Relaxed structures: amorphous Hf61Al31La8 oxide

A learned potential made each cell by melting and quenching, and DFT then relaxed it at 0 K.

A cell of the glass, with its volume free (Al11Hf22La3O65), relaxed in r2SCAN+rVV10:
101
Lattice="10.6453 0 0 0 10.6453 0 0 0 10.6453" pbc="T T T"
O 9.264 7.522 0.096
O 0.371 2.366 0.275
La 5.784 5.358 0.322
O 5.559 0.534 0.532
O 3.821 9.065 0.546
Al 1.547 0.97 0.648
Hf 10.25 9.389 0.559
O 8.042 4.656 0.655
O 0.369 5.325 0.809
O 1.145 7.954 0.784
Al 7.344 0.647 0.908
Al 7.737 8.029 0.865
O 8.162 9.742 0.919
O 2.67 4.201 1.278
Hf 4.142 2.3 1.453
O 4.157 6.596 1.74
O 0.302 0.211 1.751
O 7.357 6.762 2.011
Hf 0.714 3.43 2.11
Al 0.287 6.955 2.07
O 2.188 1.903 2.18
O 4.975 4.006 2.329
Al 8.417 4.956 2.31
O 9.353 3.313 2.354
O 9.882 8.417 2.508
Hf 3.659 8.473 2.528
O 7.494 1.105 2.585
O 2.677 10.129 2.691
O 9.859 5.771 3.041
Hf 3.461 5.26 3.065
O 1.87 7.012 3.121
O 5.498 9.033 3.088
O 4.968 1.604 3.216
O 7.259 4.609 3.556
Hf 1.228 0.389 3.681
O 1.583 4.56 3.721
Hf 8.918 2.024 3.838
O 0.464 2.364 3.938
Hf 6.131 0.093 3.959
O 9.769 0.278 4.152
Hf 5.846 3.358 4.186
Al 9.552 9.127 4.199
La 6.849 7.169 4.266
O 4.692 6.069 4.459
O 0.749 9.219 4.543
O 3.871 3.7 4.618
O 7.667 9.543 4.641
Al 1.673 7.778 4.733
O 3.307 8.425 4.752
O 7.085 1.797 4.961
Hf 10.004 5.4 5.085
O 9.232 7.528 5.065
O 9.078 3.556 5.181
O 2.415 1.307 5.327
Hf 1.976 3.297 5.276
O 4.998 10.535 5.822
O 0.8 6.755 5.919
O 6.272 4.273 6.013
O 0.604 4.304 6.359
Al 3.61 0.805 6.534
Hf 4.649 5.387 6.496
O 5.703 7.531 6.47
O 8.699 5.672 6.572
Hf 3.999 8.639 6.614
O 9.969 9.636 6.742
O 3.028 4.25 6.873
O 3.123 6.847 6.892
Hf 8.133 3.616 6.976
La 7.749 10.633 7.018
Hf 9.732 7.627 7.143
O 2.681 10.105 7.234
O 9.153 1.783 7.352
O 6.704 2.381 7.736
Hf 1.671 5.622 7.673
O 7.98 8.322 7.779
O 3.912 1.857 7.934
Hf 0.698 10.295 8.027
O 1.03 1.624 8.309
O 0.994 8.316 8.347
O 5.214 5.7 8.387
O 10.481 6.14 8.439
Hf 6.307 7.43 8.466
O 9.095 3.864 8.804
O 4.33 8.479 8.762
O 5.976 10.411 8.763
Al 2.485 2.403 8.91
O 1.837 4.021 9.149
Hf 5.699 1.735 9.204
Hf 9.656 1.999 9.349
O 7.509 6.095 9.273
O 9.75 10.542 9.404
O 2.517 6.335 9.622
Hf 2.435 8.312 9.874
Hf 9.254 5.564 9.963
O 1.44 10.171 10.141
O 7.792 1.669 10.198
Al 5.196 9.561 10.182
O 3.002 1.631 10.439
O 6.303 8.153 10.447
O 5.115 3.167 10.494
Al 1.914 5.022 10.575

A cell of the glass, with its volume free (Al11Hf22La3O65), relaxed in r2SCAN+rVV10:
101
Lattice="10.8322 0 0 0 10.8322 0 0 0 10.8322" pbc="T T T"
O 2.629 8.542 0.055
O 3.666 5.285 0.182
Hf 5.957 6.223 0.182
La 9.199 8.369 0.219
Hf 1.971 6.747 0.295
Hf 4.559 9.185 0.537
O 3.481 0.122 0.652
O 0.029 6.754 0.711
O 8.537 3.356 0.766
Hf 6.553 3.177 0.931
O 8.589 10.591 1.168
Hf 9.551 5.127 1.298
O 0.207 9.75 1.354
Hf 2.72 3.888 1.491
O 4.796 7.298 1.476
Al 0.004 2.464 1.601
O 4.485 2.749 1.567
O 5.657 10.649 1.639
O 0.42 4.156 1.78
Al 4.296 1.012 1.879
O 6.332 5.039 1.908
O 1.715 1.981 2.037
O 2.3 5.986 2.149
Al 7.224 0.141 2.204
O 7.102 1.881 2.512
O 8.734 6.745 2.459
O 3.88 9.114 2.827
Hf 10.076 10.487 2.819
O 9.998 1.683 2.972
O 8.817 4.2 3.201
Al 4.81 7.69 3.187
O 3.659 0.952 3.541
Hf 7.433 5.636 3.53
O 7.982 10.18 3.559
O 2.463 3.967 3.701
O 6.478 7.631 3.663
O 10.105 8.852 4.043
Al 2.831 9.782 4.021
Hf 1.876 2.033 4.077
Hf 2.183 6.065 4.078
O 1.21 10.688 4.104
Hf 8.012 2.563 4.152
O 4.042 6.706 4.527
O 1.894 8.212 4.486
Hf 8.222 8.366 4.523
O 6.219 1.264 4.883
O 6.952 4.141 4.973
Al 4.468 1.081 5.218
Al 0.55 9.197 5.237
O 8.139 6.481 5.295
O 0.411 2.523 5.512
O 3.756 10.238 5.48
O 8.777 1.388 5.604
O 0.975 5.479 5.56
O 3.105 2.131 5.712
O 8.256 9.393 6.219
Al 3.98 7.07 6.346
Hf 7.033 0.287 6.437
Al 0.831 3.957 6.439
O 0.085 7.966 6.447
Al 10.317 1.31 6.493
O 10.768 10.433 6.485
Hf 6.867 5.477 6.688
O 5.649 7.123 6.717
O 3.058 5.75 7.026
O 4.916 1.192 7.103
O 5.828 9.643 7.104
O 2.886 8.252 7.178
O 5.316 4.44 7.417
Hf 1.178 6.624 7.454
Al 3.249 2.093 7.551
Hf 3.84 10.035 7.56
O 1.949 3.375 7.704
O 10.725 4.833 7.69
Hf 9.7 9.021 7.77
O 7.473 1.454 7.907
O 7.852 4.217 7.987
O 7.779 6.872 8
O 10.343 1.942 8.126
O 2.542 0.572 8.213
Hf 6.305 8.265 8.54
Hf 6.13 2.87 8.568
O 10.305 7.283 8.77
O 4.127 2.884 8.896
Hf 3.79 4.932 8.902
Hf 9.092 5.572 8.882
O 7.998 9.431 8.894
O 5.042 6.603 9.225
Hf 0.562 3.266 9.305
O 1.933 5.997 9.255
O 4.657 9.436 9.325
O 10.423 9.953 9.364
La 8.724 0.967 9.858
O 6.001 4.315 10.117
O 10.234 4.569 10.189
O 6.54 1.803 10.309
O 2.098 3.334 10.51
La 1.517 10.796 10.465
O 8.164 6.081 10.673
O 6.494 8.214 10.696
O 10.757 1.831 10.782

A cell of the glass, with its volume free (Al11Hf22La3O65), relaxed in r2SCAN+rVV10:
101
Lattice="10.7329 0 0 0 10.7329 0 0 0 10.7329" pbc="T T T"
Hf 8.09 4.287 0.065
O 1.881 5.033 0.431
Al 8.834 9.972 0.354
O 3.785 2.788 0.522
O 6.221 3.514 0.46
O 8.129 6.271 0.607
O 2.108 8.046 0.775
Hf 3.479 6.699 0.907
O 6.455 0.942 0.971
Al 10.643 1.174 0.998
O 10.62 10.073 1.016
O 7.791 9.635 1.721
Hf 5.794 9.797 1.725
O 4.982 7.725 1.836
O 1.348 1.948 1.95
Hf 5.274 2.321 1.925
Hf 2.257 3.849 1.998
O 8.62 4.148 1.999
O 4.306 0.524 2.396
O 9.618 1.515 2.503
Hf 8.955 6.216 2.451
O 2.907 5.959 2.666
O 10.657 7.234 2.692
Al 8.383 2.745 2.989
O 3.902 3.358 3.104
O 0.711 4.091 3.284
O 7.845 7.538 3.331
O 6.667 2.676 3.372
O 2.964 8.744 3.539
La 9.338 9.474 3.592
O 5.496 9.454 3.735
Hf 0.478 2.101 3.853
Hf 1.568 7.329 3.884
Hf 4.817 7.466 3.893
O 5.971 5.864 4.033
O 8.83 5.361 4.273
Hf 3.585 10.516 4.281
O 1.883 0.781 4.441
O 9.208 2.868 4.555
O 7.695 0.015 4.849
La 5.199 3.949 4.968
O 0.579 8.716 5.032
O 10.198 0.645 5.108
O 3.307 6.764 5.112
Hf 7.568 6.696 5.294
Hf 10.194 4.503 5.497
Al 6.336 9.786 5.463
O 5.036 0.271 5.619
O 1.064 3.224 5.605
O 0.824 6.095 5.581
O 6.008 8.022 5.571
O 8.86 8.217 5.557
Hf 8.466 1.484 5.973
O 3.823 2.485 6.151
O 2.743 9.831 6.197
Hf 0.893 10.576 6.266
O 6.716 2.49 6.534
Al 2.391 6.354 6.522
O 6.42 5.52 6.667
O 9.103 5.781 6.691
Hf 10.285 7.601 6.848
O 9.371 3.236 7.014
Hf 2.247 3.127 7.282
O 3.298 5.093 7.308
O 6.818 10.011 7.26
Hf 5.008 1.387 7.36
O 1.675 7.671 7.391
O 10.364 9.545 7.497
O 1.062 1.428 7.556
Hf 7.643 4.195 7.669
O 8.981 0.822 7.793
Al 2.889 9.013 7.795
Al 8.539 9.785 8.008
O 4.251 7.904 8.057
O 8.636 7.973 8.11
O 4.136 10.436 8.227
Hf 5.052 6.04 8.372
O 0.85 3.985 8.467
O 5.736 4.11 8.585
O 3.582 2.422 8.694
Hf 10.204 2.275 8.913
Hf 5.701 9.234 8.915
O 8.197 5.427 9.094
O 1.853 9.549 9.18
O 5.763 1.532 9.288
O 8.043 2.803 9.265
O 6.413 7.374 9.31
O 0.26 6.656 9.536
O 7.583 10.145 9.639
Al 8.222 7.141 9.669
Al 4.925 3.169 9.854
Al 0.627 4.986 9.919
Al 7.318 1.253 10.099
O 4.284 5.669 10.131
O 0.792 1.478 10.192
La 2.996 0.618 10.29
Hf 0.619 8.467 10.334
O 10.083 3.84 10.446
O 9.29 8.395 10.477
O 9.067 1.063 10.691
O 4.863 9.623 10.673

A cell of the glass, with its volume free (Al11Hf21La3O63), relaxed in r2SCAN+rVV10:
98
Lattice="10.7388 0 0 0 10.7388 0 0 0 10.7388" pbc="T T T"
O 3.917 4.818 0.072
O 2.012 2.664 0.287
O 2.188 6.433 0.32
Hf 0.943 8.053 0.494
O 0.437 9.99 0.549
O 0.129 4.576 0.593
La 7.299 7.487 0.572
Hf 7.952 2.723 0.795
O 5.932 3.24 0.916
O 4.773 7.155 0.875
O 9.806 1.839 1.031
O 5.822 10.107 1.236
O 8.42 4.63 1.307
O 8.328 9.639 1.5
O 10.145 7.408 1.582
Hf 4.039 9.174 1.706
Hf 0.649 2.892 1.816
O 3.057 0.103 1.993
Hf 3.526 6.024 2.141
O 2.236 8 2.188
O 2.167 4.457 2.341
O 7.144 1.733 2.422
Al 7.149 10.682 2.512
Hf 9.489 5.692 2.665
Al 5.743 3.048 2.755
O 7.956 7.076 2.766
O 4.925 4.853 2.99
O 4.481 2.003 3.242
O 4.523 7.915 3.219
Hf 9.19 8.725 3.199
O 0.952 1.402 3.253
O 10.578 4.048 3.271
O 0.241 9.488 3.74
O 8.754 10.652 3.67
Hf 2.93 1.085 3.823
O 6.466 9.746 3.858
O 0.213 6.658 3.968
O 2.813 6.274 4.149
Hf 1.687 8.123 4.132
Al 10.357 0.562 4.228
O 6.534 3.641 4.292
Hf 1.45 4.833 4.263
Al 5.691 8.276 4.435
O 9.404 2.053 4.558
O 8.769 5.254 4.593
O 2.788 9.872 4.555
Al 5.461 5.032 4.679
O 2.385 3.083 4.78
O 6.17 6.65 5.145
O 8.514 8.369 5.088
Hf 8.282 3.356 5.272
La 7.785 10.684 5.941
O 10.313 0.153 6.029
Hf 8.252 6.622 5.971
O 5.104 8.998 5.962
O 3.625 1.08 6.05
O 4.56 4.441 6.188
O 1.86 8.114 6.221
O 1.219 4.995 6.372
Hf 3.102 2.888 6.623
Hf 3.19 9.747 6.56
O 7.421 2.135 6.748
O 7.226 4.922 6.915
O 9.335 3.694 7.031
O 1.122 2.381 7.18
O 9.907 6.791 7.18
Al 0.239 3.879 7.35
Al 0.423 0.742 7.422
Hf 1.162 6.786 7.54
Al 5.582 4.946 7.562
O 7.701 7.771 7.628
Hf 5.806 8.342 7.76
O 1.919 10.626 7.824
Al 7.769 3.412 7.987
O 6.379 10.305 7.968
O 3.739 8.545 8.132
O 5.305 6.394 8.468
O 2.6 6.009 8.648
O 3.153 3.371 8.66
O 5.987 3.589 8.66
Al 9.247 7.63 8.71
O 0.271 4.745 8.873
O 10.418 0.71 9.015
O 0.375 7.751 9.221
O 8.498 3.503 9.618
O 8.718 9.051 9.68
O 8.764 6.332 9.82
Hf 3.852 7.197 9.778
O 5.708 8.602 9.795
O 4.504 1.093 9.924
Hf 6.05 10.617 9.928
Hf 4.686 3.137 10.079
Al 9.588 4.824 10.104
La 2.15 0.453 10.159
Hf 1.946 4.592 10.16
O 7.623 1.012 10.354
O 2.966 8.943 10.646
Hf 9.431 10.682 10.562

A cell of the glass, with its volume free (Al11Hf22La3O65), relaxed in r2SCAN+rVV10:
101
Lattice="10.8923 0 0 0 10.8923 0 0 0 10.8923" pbc="T T T"
O 6.657 1.202 0.432
Al 6.578 2.972 0.452
Al 2.185 1.674 0.658
O 7.174 8.392 0.684
O 3.101 9.244 0.745
O 0.183 4.545 0.942
O 8.838 10.653 0.947
O 0.564 9.444 1.038
O 4.549 7.027 1.175
Al 4.975 1.088 1.287
O 7.824 3.79 1.299
O 9.147 6.832 1.304
O 0.579 1.806 1.367
O 0.982 7.065 1.644
O 5.417 2.809 1.842
Al 10.559 5.962 1.819
O 3.334 1.448 2.034
O 5.387 10.415 2.055
Hf 4.253 8.651 2.329
Hf 0.414 3.318 2.604
Hf 7.872 7.973 2.573
Hf 8.943 0.567 2.768
O 2.326 3.89 2.789
Hf 0.657 8.784 2.857
O 9.376 2.556 3.23
Hf 7.333 3.453 3.161
Hf 3.955 3.026 3.338
O 2.541 8.13 3.279
O 7.135 1.409 3.388
O 10.377 5.154 3.36
O 7.664 6.146 3.417
O 5.972 7.952 3.368
O 9.807 7.888 3.61
O 7.87 9.837 3.617
O 10.488 10.497 3.579
O 5.498 4.391 3.798
Hf 5.953 10.668 4.131
O 4.197 9.682 4.287
O 4.803 1.476 4.493
O 0.671 2.579 4.497
Hf 5.893 6.184 4.658
Hf 9.262 6.124 4.834
O 8.164 4.181 4.882
Al 3.046 8.487 4.954
O 4.211 7.107 5.224
O 1.22 9.249 5.178
Hf 9.762 3.024 5.434
O 9.114 1.039 5.543
O 3.23 3.24 5.498
Hf 9.977 9.819 5.51
Al 1.7 2.335 5.843
O 10.37 4.989 6.048
O 7.425 6.63 5.95
O 2.523 0.853 6.172
O 9.79 7.771 6.208
O 5.917 10.751 6.232
Hf 4.566 1.448 6.514
O 5.182 5.175 6.493
O 8.263 9.862 6.664
Al 3.67 4.298 6.839
O 2.961 8.499 6.752
O 6.313 2.326 7.042
O 0.422 2.515 6.989
Hf 1.854 10.097 7.078
O 2.594 5.609 7.193
O 10.821 10.39 7.21
Hf 7.934 1.087 7.286
O 8.782 3.095 7.328
Hf 8.049 8.009 7.339
Hf 4.112 6.977 7.447
O 5.949 8.215 7.639
La 0.337 6.151 7.893
Al 5.652 9.947 7.932
O 3.809 2.916 7.969
O 4.023 10.738 7.955
La 6.85 4.644 8.154
Al 10.215 2.714 8.332
O 8.813 6.415 8.397
O 6.832 0.136 8.704
O 9.347 1.27 8.892
O 4.889 5.852 8.93
O 1.657 9.365 9.029
O 0.035 4.032 9.184
O 8.338 8.992 9.312
O 3.56 7.928 9.358
Al 4.082 2.788 9.716
O 5.715 3.429 9.927
O 10.691 7.686 9.888
Hf 3.374 10.182 9.892
O 1.78 5.941 9.974
O 5.414 9.449 9.966
La 10.613 10.47 10.019
O 1.813 0.627 10.178
O 7.029 6.141 10.166
Hf 5.336 7.28 10.325
Hf 8.673 7.254 10.308
Al 1.223 4.369 10.439
O 4.208 1.165 10.529
O 2.584 3.231 10.623
Hf 7.184 10.296 10.6
Hf 1.658 7.769 10.723

A cell of the glass, with its volume free (Al12Hf22La2O65), relaxed in r2SCAN+rVV10:
101
Lattice="10.7003 0 0 0 10.7003 0 0 0 10.7003" pbc="T T T"
Hf 7.258 0.313 0.058
O 7.855 6.419 0.198
Hf 3.514 1.123 0.301
O 5.517 1.441 0.418
O 1.626 8.259 0.493
O 3.996 7.656 0.605
O 1.628 0.329 0.998
Hf 0.117 9.632 1.005
O 7.195 4.157 1.056
O 9.084 10.639 1.138
O 0.497 3.101 1.167
Al 0.02 6.39 1.203
Hf 9.183 3.151 1.372
O 1.629 5.791 1.552
O 7.567 1.759 1.749
O 3.703 3.019 1.701
Al 7.615 5.769 1.847
Al 2.642 7.338 1.786
O 9.501 5.168 1.949
O 6.13 6.858 1.997
O 3.928 10.672 1.977
Hf 5.693 2.795 2.073
O 10.325 7.895 2.063
Hf 1.821 3.803 2.352
O 6.809 10.097 2.763
Hf 2.179 0.161 2.998
Hf 8.604 0.426 3.103
O 3.486 6.453 3.132
O 2.118 8.612 3.131
O 0.14 10.419 3.1
O 9.543 2.256 3.163
Al 5.136 5.989 3.22
O 5.91 4.435 3.26
Al 5.105 10.523 3.298
O 8.065 6.372 3.469
O 5.304 1.606 3.68
O 2.154 2.043 3.689
O 5.002 8.798 3.666
O 0.56 4.417 3.787
Al 9.708 5.417 3.816
Hf 6.955 8.168 3.855
O 8.805 9.145 4.074
Hf 0.213 8.627 4.25
O 3.514 10.589 4.527
O 5.501 6.736 4.803
O 10.3 6.806 4.769
Hf 3.494 7.924 4.753
O 8.224 0.874 5.091
Hf 3.759 1.78 5.308
La 10.398 2.549 5.291
O 4.311 3.725 5.309
O 9.074 4.541 5.271
O 1.667 8.271 5.64
La 6.545 4.417 5.725
O 6.986 8.932 5.785
Al 8.508 9.939 5.771
O 10.392 9.915 5.834
O 2.884 6.208 5.941
O 1.949 3.047 6.119
Al 3.028 4.503 6.218
O 7.52 6.439 6.257
O 5.534 1.121 6.487
Hf 9.43 6.242 6.538
O 4.337 8.745 6.505
Hf 5.976 7.52 7.045
O 3.084 0.953 7.118
O 9.033 2.496 7.238
Al 1.893 7.165 7.154
O 5.22 5.699 7.277
O 0.594 5.968 7.46
O 8.537 10.412 7.491
Hf 7.332 1.385 7.587
O 9.476 7.993 7.618
Hf 4.584 10.404 7.746
O 3.257 4.105 7.938
Hf 10.548 9.862 7.889
Hf 2.044 2.418 8.178
O 6.719 3.358 8.202
O 1.546 8.711 8.155
O 0.374 1.069 8.415
O 8.924 5.421 8.389
O 0.444 3.567 8.701
Al 4.183 5.382 8.663
O 2.935 6.655 8.671
O 7.024 7.101 8.747
O 6.171 0.241 8.869
Al 9.772 2.361 8.851
Al 10.629 5.196 8.928
O 4.954 8.434 8.917
O 8.421 1.298 9.516
Hf 8.81 7.687 9.532
O 3.436 10.438 9.508
Hf 7.342 4.664 9.55
Hf 2.934 8.425 9.667
O 10.062 9.286 9.838
O 2.854 2.545 9.903
O 5.374 5.455 9.982
O 9.073 3.582 10.082
O 10.442 6.419 10.185
Hf 5.897 7.444 10.57
O 7.314 8.961 10.572
